Relaxed crystal structures

Ba3Rh4Sn4 (I-43m), relaxed in r2SCAN:
{"group": "I-43m", "cell": {"a": 8.261}, "sites": [["Ba", "6b", 0, 0.5, 0.5], ["Rh", "8c", 0.1239, 0.1239, 0.1239], ["Sn", "8c", 0.3094, 0.3094, 0.3094]]}

TiRh2Sn2 (Pmmn), relaxed in r2SCAN:
{"group": "Pmmn", "origin": 2, "cell": {"a": 4.406, "b": 4.427, "c": 9.425}, "sites": [["Ti", "2a", 0.25, 0.25, 0.1709], ["Rh", "2b", 0.25, 0.75, 0.005], ["Rh", "2b", 0.25, 0.75, 0.679], ["Sn", "2a", 0.25, 0.25, 0.493], ["Sn", "2a", 0.25, 0.25, 0.8285]]}

KRhSn (P4/nmm), relaxed in r2SCAN:
{"group": "P4/nmm", "origin": 2, "cell": {"a": 4.477, "c": 8.288}, "sites": [["K", "2c", 0.25, 0.25, 0.3346], ["Rh", "2a", 0.75, 0.25, 0], ["Sn", "2c", 0.25, 0.25, 0.8359]]}

BaRhSn (P4/nmm), relaxed in r2SCAN:
{"group": "P4/nmm", "origin": 2, "cell": {"a": 4.627, "c": 8.199}, "sites": [["Ba", "2c", 0.25, 0.25, 0.3108], ["Rh", "2a", 0.75, 0.25, 0], ["Sn", "2c", 0.25, 0.25, 0.8372]]}

Sr3Rh4Sn4 (I-43m), relaxed in r2SCAN:
{"group": "I-43m", "cell": {"a": 8.111}, "sites": [["Sr", "6b", 0, 0.5, 0.5], ["Rh", "8c", 0.1267, 0.1267, 0.1267], ["Sn", "8c", 0.3097, 0.3097, 0.3097]]}

Ca3Rh4Sn4 (I-43m), relaxed in r2SCAN:
{"group": "I-43m", "cell": {"a": 7.984}, "sites": [["Ca", "6b", 0, 0.5, 0.5], ["Rh", "8c", 0.1277, 0.1277, 0.1277], ["Sn", "8c", 0.3095, 0.3095, 0.3095]]}

Rh2Zn3Sn2 (P63/mmc), relaxed in r2SCAN:
{"group": "P6_3/mmc", "cell": {"a": 4.258, "c": 15.528}, "sites": [["Rh", "2a", 0, 0, 0], ["Rh", "2c", "1/3", "2/3", 0.25], ["Zn", "2d", "1/3", "2/3", 0.75], ["Zn", "4e", 0, 0, 0.1681], ["Sn", "4f", "1/3", "2/3", 0.0736]]}

Rh2Zn3Sn2 (P63/mmc), relaxed in r2SCAN:
{"group": "P6_3/mmc", "cell": {"a": 8.119, "c": 8.309}, "sites": [["Rh", "2d", "1/3", "2/3", 0.75], ["Rh", "6h", 0.1278, 0.2556, 0.25], ["Zn", "12k", 0.2004, 0.4008, 0.958], ["Sn", "2a", 0, 0, 0], ["Sn", "6h", 0.4786, 0.9572, 0.25]]}

TiRh2Sn2 (P-3m1), relaxed in r2SCAN:
{"group": "P-3m1", "cell": {"a": 4.383, "c": 5.488}, "sites": [["Ti", "1a", 0, 0, 0], ["Rh", "2d", "1/3", "2/3", 0.1542], ["Sn", "2d", "1/3", "2/3", 0.658]]}

BaRh2Sn2 (I4/mmm), relaxed in PBEsol:
{"group": "I4/mmm", "cell": {"a": 4.452, "c": 11.794}, "sites": [["Ba", "2a", 0, 0, 0], ["Rh", "4d", 0, 0.5, 0.25], ["Sn", "4e", 0, 0, 0.3637]]}

TiRhSn (F-43m), relaxed in PBEsol:
{"group": "F-43m", "cell": {"a": 6.101}, "sites": [["Ti", "4a", 0, 0, 0], ["Rh", "4c", 0.25, 0.25, 0.25], ["Sn", "4b", 0.5, 0.5, 0.5]]}
